Relaxed structures from a DFT study of SiH2F2 adsorbed on Mo(110)

They can include metastable forms and reference structures, such as a clean host or a free molecule. Learned potentials proposed many of the starting structures, and made any amorphous part.

A slab (F2H2Mo64Si), relaxed in rev-vdW-DF2 with the first 32 atoms held:
69
Lattice="10.9074 0 0 -3.6358 10.2836 0 0 0 22.5" pbc="T T F"
Mo 0 0 6
Mo 2.727 0 6
Mo 5.454 0 6
Mo 8.181 0 6
Mo -0.909 2.571 6
Mo 1.818 2.571 6
Mo 4.545 2.571 6
Mo 7.272 2.571 6
Mo -1.818 5.142 6
Mo 0.909 5.142 6
Mo 3.636 5.142 6
Mo 6.363 5.142 6
Mo -2.727 7.713 6
Mo 0 7.713 6
Mo 2.727 7.713 6
Mo 5.454 7.713 6
Mo 0.909 1.285 8.226
Mo 3.636 1.285 8.226
Mo 6.363 1.285 8.226
Mo 9.089 1.285 8.226
Mo 0 3.856 8.226
Mo 2.727 3.856 8.226
Mo 5.454 3.856 8.226
Mo 8.181 3.856 8.226
Mo -0.909 6.427 8.226
Mo 1.818 6.427 8.226
Mo 4.545 6.427 8.226
Mo 7.272 6.427 8.226
Mo -1.818 8.998 8.226
Mo 0.909 8.998 8.226
Mo 3.636 8.998 8.226
Mo 6.363 8.998 8.226
Mo 3.643 5.159 10.448
Mo -0.917 10.265 10.445
Mo 5.447 0.001 10.468
Mo 8.18 0.002 10.464
Mo 10.904 0.003 10.47
Mo -0.909 2.573 10.463
Mo 1.822 2.551 10.454
Mo 4.539 2.589 10.458
Mo 7.272 2.57 10.464
Mo -1.817 5.14 10.464
Mo 0.917 5.141 10.468
Mo 6.367 5.14 10.47
Mo -2.728 7.712 10.472
Mo 0.006 7.71 10.465
Mo 2.722 7.715 10.464
Mo 5.454 7.713 10.472
Mo 0.889 1.277 12.597
Mo 3.653 1.271 12.649
Mo 6.395 1.278 12.601
Mo 9.081 1.285 12.608
Mo -0.028 3.862 12.6
Mo 5.481 3.87 12.598
Mo 8.193 3.858 12.607
Mo -0.912 6.425 12.601
Mo 4.545 6.435 12.592
Mo 7.274 6.433 12.609
Mo 1.806 6.454 12.615
Mo -1.819 8.998 12.592
Mo 0.922 8.974 12.611
Mo 3.639 9.004 12.602
Mo 6.364 8.996 12.609
Mo 2.708 3.886 12.655
H 4.101 1.072 14.413
H 2.412 4.119 14.445
Si 3.283 2.612 14.748
F 4.491 3.189 15.658
F 2.227 2.088 15.847

A slab (F2H2Mo64Si), relaxed in rev-vdW-DF2 with the first 32 atoms held:
69
Lattice="10.9074 0 0 -3.6358 10.2836 0 0 0 22.5" pbc="T T F"
Mo 0 0 6
Mo 2.727 0 6
Mo 5.454 0 6
Mo 8.181 0 6
Mo -0.909 2.571 6
Mo 1.818 2.571 6
Mo 4.545 2.571 6
Mo 7.272 2.571 6
Mo -1.818 5.142 6
Mo 0.909 5.142 6
Mo 3.636 5.142 6
Mo 6.363 5.142 6
Mo -2.727 7.713 6
Mo 0 7.713 6
Mo 2.727 7.713 6
Mo 5.454 7.713 6
Mo 0.909 1.285 8.226
Mo 3.636 1.285 8.226
Mo 6.363 1.285 8.226
Mo 9.089 1.285 8.226
Mo 0 3.856 8.226
Mo 2.727 3.856 8.226
Mo 5.454 3.856 8.226
Mo 8.181 3.856 8.226
Mo -0.909 6.427 8.226
Mo 1.818 6.427 8.226
Mo 4.545 6.427 8.226
Mo 7.272 6.427 8.226
Mo -1.818 8.998 8.226
Mo 0.909 8.998 8.226
Mo 3.636 8.998 8.226
Mo 6.363 8.998 8.226
Mo 5.453 0 10.437
Mo 7.288 2.586 10.445
Mo -0.009 7.692 10.445
Mo 8.176 0.001 10.468
Mo 10.906 0.001 10.458
Mo -0.907 2.569 10.459
Mo 1.821 2.569 10.454
Mo 4.551 2.563 10.485
Mo -1.817 5.141 10.473
Mo 0.912 5.141 10.459
Mo 3.635 5.143 10.458
Mo 6.359 5.141 10.471
Mo -2.728 7.716 10.471
Mo 2.725 7.717 10.467
Mo 5.449 7.716 10.463
Mo -0.899 10.28 10.485
Mo 0.883 1.29 12.605
Mo 9.111 1.274 12.606
Mo 3.544 1.351 12.633
Mo 0.004 3.854 12.594
Mo 2.715 3.88 12.604
Mo 5.446 3.877 12.596
Mo 8.186 3.853 12.594
Mo -0.903 6.423 12.594
Mo 1.835 6.411 12.605
Mo 4.547 6.433 12.609
Mo 7.272 6.428 12.597
Mo -1.84 8.999 12.597
Mo 3.665 8.977 12.623
Mo 6.359 8.995 12.609
Mo 6.393 1.275 12.653
Mo 0.929 8.974 12.653
H 6.223 1.571 14.438
H 0.594 9.036 14.439
Si 5.252 0.143 14.594
F 3.934 1.074 15.066
F 2.234 9.99 16.011

A slab (F2H2Mo64Si), relaxed in rev-vdW-DF2 with the first 32 atoms held:
69
Lattice="10.9074 0 0 -3.6358 10.2836 0 0 0 22.5" pbc="T T F"
Mo 0 0 6
Mo 2.727 0 6
Mo 5.454 0 6
Mo 8.181 0 6
Mo -0.909 2.571 6
Mo 1.818 2.571 6
Mo 4.545 2.571 6
Mo 7.272 2.571 6
Mo -1.818 5.142 6
Mo 0.909 5.142 6
Mo 3.636 5.142 6
Mo 6.363 5.142 6
Mo -2.727 7.713 6
Mo 0 7.713 6
Mo 2.727 7.713 6
Mo 5.454 7.713 6
Mo 0.909 1.285 8.226
Mo 3.636 1.285 8.226
Mo 6.363 1.285 8.226
Mo 9.089 1.285 8.226
Mo 0 3.856 8.226
Mo 2.727 3.856 8.226
Mo 5.454 3.856 8.226
Mo 8.181 3.856 8.226
Mo -0.909 6.427 8.226
Mo 1.818 6.427 8.226
Mo 4.545 6.427 8.226
Mo 7.272 6.427 8.226
Mo -1.818 8.998 8.226
Mo 0.909 8.998 8.226
Mo 3.636 8.998 8.226
Mo 6.363 8.998 8.226
Mo 4.537 10.258 10.44
Mo 2.728 0.001 10.462
Mo 5.452 0.002 10.466
Mo 10.901 0.001 10.466
Mo 7.271 2.549 10.459
Mo 1.813 2.574 10.465
Mo 4.544 2.572 10.461
Mo 9.99 2.586 10.476
Mo -1.81 5.148 10.458
Mo 0.916 5.143 10.464
Mo 3.635 5.139 10.461
Mo 6.366 5.139 10.46
Mo 0.001 7.712 10.469
Mo 2.724 7.706 10.469
Mo 5.458 7.704 10.454
Mo 8.177 7.71 10.458
Mo 0.946 1.257 12.619
Mo 3.628 1.281 12.607
Mo 6.359 1.289 12.606
Mo 0.031 3.861 12.631
Mo 2.739 3.852 12.603
Mo 5.411 3.864 12.606
Mo 8.111 3.936 12.642
Mo -0.898 6.439 12.586
Mo 1.829 6.437 12.604
Mo 4.557 6.436 12.592
Mo 7.261 6.463 12.62
Mo -1.787 8.988 12.599
Mo 0.921 8.996 12.612
Mo 3.627 9.024 12.59
Mo 6.387 8.974 12.617
Mo 9.099 1.282 12.657
H 10.344 0.357 13.743
H 8.16 4.145 14.483
Si 9.076 2.74 14.67
F -0.379 3.492 15.052
F 8.551 2.361 16.141

A slab (F2H2Mo64Si), relaxed in rev-vdW-DF2 with the first 32 atoms held:
69
Lattice="10.9074 0 0 -3.6358 10.2836 0 0 0 22.5" pbc="T T F"
Mo 0 0 6
Mo 2.727 0 6
Mo 5.454 0 6
Mo 8.181 0 6
Mo -0.909 2.571 6
Mo 1.818 2.571 6
Mo 4.545 2.571 6
Mo 7.272 2.571 6
Mo -1.818 5.142 6
Mo 0.909 5.142 6
Mo 3.636 5.142 6
Mo 6.363 5.142 6
Mo -2.727 7.713 6
Mo 0 7.713 6
Mo 2.727 7.713 6
Mo 5.454 7.713 6
Mo 0.909 1.285 8.226
Mo 3.636 1.285 8.226
Mo 6.363 1.285 8.226
Mo 9.089 1.285 8.226
Mo 0 3.856 8.226
Mo 2.727 3.856 8.226
Mo 5.454 3.856 8.226
Mo 8.181 3.856 8.226
Mo -0.909 6.427 8.226
Mo 1.818 6.427 8.226
Mo 4.545 6.427 8.226
Mo 7.272 6.427 8.226
Mo -1.818 8.998 8.226
Mo 0.909 8.998 8.226
Mo 3.636 8.998 8.226
Mo 6.363 8.998 8.226
Mo 9.986 2.555 10.448
Mo 0.909 5.142 10.427
Mo 2.738 7.73 10.448
Mo 0.003 0 10.468
Mo 2.727 0 10.459
Mo 5.451 0 10.466
Mo 8.18 0 10.473
Mo 1.812 2.577 10.477
Mo 4.543 2.572 10.457
Mo 7.271 2.574 10.466
Mo -1.811 5.139 10.475
Mo 3.628 5.145 10.477
Mo 6.363 5.142 10.459
Mo -2.724 7.711 10.459
Mo 0.005 7.707 10.475
Mo 5.455 7.71 10.467
Mo 0.923 1.268 12.601
Mo 3.643 1.28 12.606
Mo 6.361 1.287 12.594
Mo 9.09 1.288 12.597
Mo 2.775 3.823 12.605
Mo 5.462 3.852 12.606
Mo 8.159 3.865 12.602
Mo 4.566 6.42 12.601
Mo 7.268 6.431 12.607
Mo -0.949 6.455 12.607
Mo -1.823 9 12.607
Mo 0.894 9.015 12.603
Mo 3.634 8.997 12.597
Mo 6.364 8.997 12.594
Mo -0.004 3.859 12.664
Mo 1.814 6.43 12.664
H -0.052 3.715 14.47
H 1.932 6.525 14.47
Si 0.948 5.114 14.663
F 2.032 4.349 15.604
F -0.032 5.806 15.752

A slab (F2H2Mo64Si), relaxed in rev-vdW-DF2 with the first 32 atoms held:
69
Lattice="10.9074 0 0 -3.6358 10.2836 0 0 0 22.5" pbc="T T F"
Mo 0 0 6
Mo 2.727 0 6
Mo 5.454 0 6
Mo 8.181 0 6
Mo -0.909 2.571 6
Mo 1.818 2.571 6
Mo 4.545 2.571 6
Mo 7.272 2.571 6
Mo -1.818 5.142 6
Mo 0.909 5.142 6
Mo 3.636 5.142 6
Mo 6.363 5.142 6
Mo -2.727 7.713 6
Mo 0 7.713 6
Mo 2.727 7.713 6
Mo 5.454 7.713 6
Mo 0.909 1.285 8.226
Mo 3.636 1.285 8.226
Mo 6.363 1.285 8.226
Mo 9.089 1.285 8.226
Mo 0 3.856 8.226
Mo 2.727 3.856 8.226
Mo 5.454 3.856 8.226
Mo 8.181 3.856 8.226
Mo -0.909 6.427 8.226
Mo 1.818 6.427 8.226
Mo 4.545 6.427 8.226
Mo 7.272 6.427 8.226
Mo -1.818 8.998 8.226
Mo 0.909 8.998 8.226
Mo 3.636 8.998 8.226
Mo 6.363 8.998 8.226
Mo 0.916 5.168 10.44
Mo 2.723 0.003 10.46
Mo 5.454 0.003 10.461
Mo -0.9 2.556 10.476
Mo 1.819 2.593 10.459
Mo 4.546 2.57 10.461
Mo 7.277 2.567 10.465
Mo -1.812 5.141 10.466
Mo 3.638 5.14 10.466
Mo 6.362 5.141 10.462
Mo -2.723 7.715 10.458
Mo -0.004 7.722 10.454
Mo 2.73 7.719 10.469
Mo 5.453 7.713 10.469
Mo 4.537 10.282 10.464
Mo 7.263 10.277 10.458
Mo 0.977 1.206 12.642
Mo 3.679 1.278 12.606
Mo 6.35 1.29 12.603
Mo 9.059 1.28 12.631
Mo 2.731 3.853 12.606
Mo 5.462 3.861 12.607
Mo 8.143 3.885 12.618
Mo 1.826 6.402 12.589
Mo 4.533 6.429 12.612
Mo 7.241 6.437 12.599
Mo -0.933 6.452 12.616
Mo -1.808 8.963 12.62
Mo 0.897 8.989 12.592
Mo 3.625 8.989 12.604
Mo 6.352 8.986 12.586
Mo -0.009 3.86 12.657
H -1.255 4.784 13.742
H 0.93 0.997 14.483
Si 0.014 2.402 14.67
F 9.468 1.654 15.054
F 0.538 2.781 16.141
